Relaxed structures: TiN(001) on N-ended TaN(0001) (tungsten carbide structure)

The metal film is strained to fit the substrate, and the learned potential PET-MAD placed it. DFT then relaxed the substrate's upper half and the film's two nearest planes, with the rest of the film rigid.

The substrate's slab alone (36 N and 36 Ta atoms), relaxed in r2SCAN+rVV10:
72
Lattice="-4.3947 7.6119 0 -10.2544 -2.5373 0 0 0 26.6498" pbc="T T F"
Ta -11.715 -0.003 5.5
Ta -8.785 -0.003 5.5
Ta -5.855 -0.003 5.5
Ta -2.925 -0.003 5.5
Ta -13.18 2.534 5.5
Ta -10.25 2.534 5.5
Ta -7.32 2.534 5.5
Ta -4.39 2.534 5.5
Ta -14.645 5.072 5.5
Ta -11.715 5.072 5.5
Ta -8.785 5.072 5.5
Ta -5.855 5.072 5.5
N -10.255 -0.845 6.962
N -7.325 -0.845 6.962
N -4.395 -0.845 6.962
N -11.72 1.692 6.962
N -8.79 1.692 6.962
N -5.86 1.692 6.962
N -2.93 1.692 6.962
N -13.185 4.23 6.962
N -10.255 4.23 6.962
N -7.325 4.23 6.962
N -4.395 4.23 6.962
N -5.86 6.767 6.962
Ta -8.79 0 8.377
Ta -5.86 0 8.377
Ta -2.93 0 8.377
Ta 0 0 8.377
Ta -10.254 2.537 8.377
Ta -7.325 2.537 8.377
Ta -4.395 2.537 8.377
Ta -1.465 2.537 8.377
Ta -11.719 5.075 8.377
Ta -8.789 5.075 8.377
Ta -5.86 5.075 8.377
Ta -2.93 5.075 8.377
N -10.255 -0.846 9.773
N -7.325 -0.846 9.773
N -4.395 -0.846 9.773
N -11.719 1.691 9.773
N -8.79 1.691 9.773
N -5.86 1.691 9.773
N -2.93 1.691 9.773
N -13.184 4.229 9.773
N -10.255 4.229 9.773
N -7.325 4.229 9.773
N -4.395 4.229 9.773
N -5.86 6.766 9.773
Ta -8.79 0 11.346
Ta -5.861 0 11.346
Ta -2.931 0 11.346
Ta -0.001 0 11.346
Ta -10.255 2.537 11.346
Ta -7.325 2.537 11.346
Ta -4.396 2.537 11.346
Ta -1.466 2.537 11.346
Ta -11.72 5.074 11.346
Ta -8.79 5.074 11.346
Ta -5.86 5.074 11.346
Ta -2.931 5.074 11.346
N -10.255 -0.848 12.383
N -7.325 -0.848 12.383
N -4.395 -0.848 12.383
N -11.72 1.69 12.383
N -8.79 1.69 12.383
N -5.86 1.69 12.383
N -2.93 1.69 12.383
N -13.185 4.227 12.383
N -10.255 4.227 12.383
N -7.325 4.227 12.383
N -4.395 4.227 12.383
N -5.86 6.764 12.383

The strained film alone (40 N and 40 Ti atoms), relaxed in r2SCAN+rVV10:
80
Lattice="-4.3947 7.6119 0 -10.2544 -2.5373 0 0 0 26.6498" pbc="T T F"
N -6.941 -0.491 14.657
N -0.349 0.27 14.657
N -9.871 0.524 14.657
N -3.279 1.285 14.657
N -6.209 2.3 14.657
N -9.139 3.315 14.657
N -2.547 4.076 14.657
N -12.069 4.33 14.657
N -5.477 5.091 14.657
N -8.406 6.106 14.657
Ti -8.773 -1.379 14.811
Ti -5.11 0.397 14.811
Ti -8.04 1.412 14.811
Ti -1.448 2.173 14.811
Ti -10.97 2.427 14.811
Ti -4.378 3.188 14.811
Ti -7.308 4.203 14.811
Ti -10.237 5.218 14.811
Ti -3.645 5.979 14.811
Ti -6.575 6.994 14.811
N -8.772 -1.379 16.801
Ti -6.941 -0.491 16.82
Ti -0.349 0.27 16.82
N -5.11 0.397 16.801
Ti -9.871 0.524 16.82
Ti -3.279 1.285 16.82
N -8.04 1.411 16.801
N -1.448 2.173 16.801
Ti -6.209 2.3 16.82
N -10.97 2.426 16.801
N -4.378 3.188 16.801
Ti -9.139 3.315 16.82
Ti -2.547 4.076 16.82
N -7.308 4.202 16.801
Ti -12.068 4.33 16.82
Ti -5.476 5.091 16.82
N -10.237 5.217 16.801
N -3.645 5.979 16.801
Ti -8.406 6.106 16.82
N -6.575 6.993 16.801
Ti -8.773 -1.379 18.931
N -6.942 -0.491 18.931
N -0.349 0.27 18.931
Ti -5.11 0.397 18.931
N -9.871 0.524 18.931
N -3.279 1.285 18.931
Ti -8.04 1.412 18.931
Ti -1.448 2.173 18.931
N -6.209 2.3 18.931
Ti -10.97 2.427 18.931
Ti -4.378 3.188 18.931
N -9.139 3.315 18.931
N -2.547 4.076 18.931
Ti -7.308 4.203 18.931
N -12.069 4.33 18.931
N -5.477 5.091 18.931
Ti -10.238 5.218 18.931
Ti -3.646 5.979 18.931
N -8.407 6.106 18.931
Ti -6.575 6.994 18.931
N -8.773 -1.379 21.044
Ti -6.942 -0.491 21.044
Ti -0.349 0.27 21.044
N -5.11 0.397 21.044
Ti -9.871 0.524 21.044
Ti -3.279 1.285 21.044
N -8.04 1.412 21.044
N -1.448 2.173 21.044
Ti -6.209 2.3 21.044
N -10.97 2.427 21.044
N -4.378 3.188 21.044
Ti -9.139 3.315 21.044
Ti -2.547 4.076 21.044
N -7.308 4.203 21.044
Ti -12.069 4.33 21.044
Ti -5.477 5.091 21.044
N -10.238 5.218 21.044
N -3.646 5.979 21.044
Ti -8.407 6.106 21.044
N -6.575 6.994 21.044
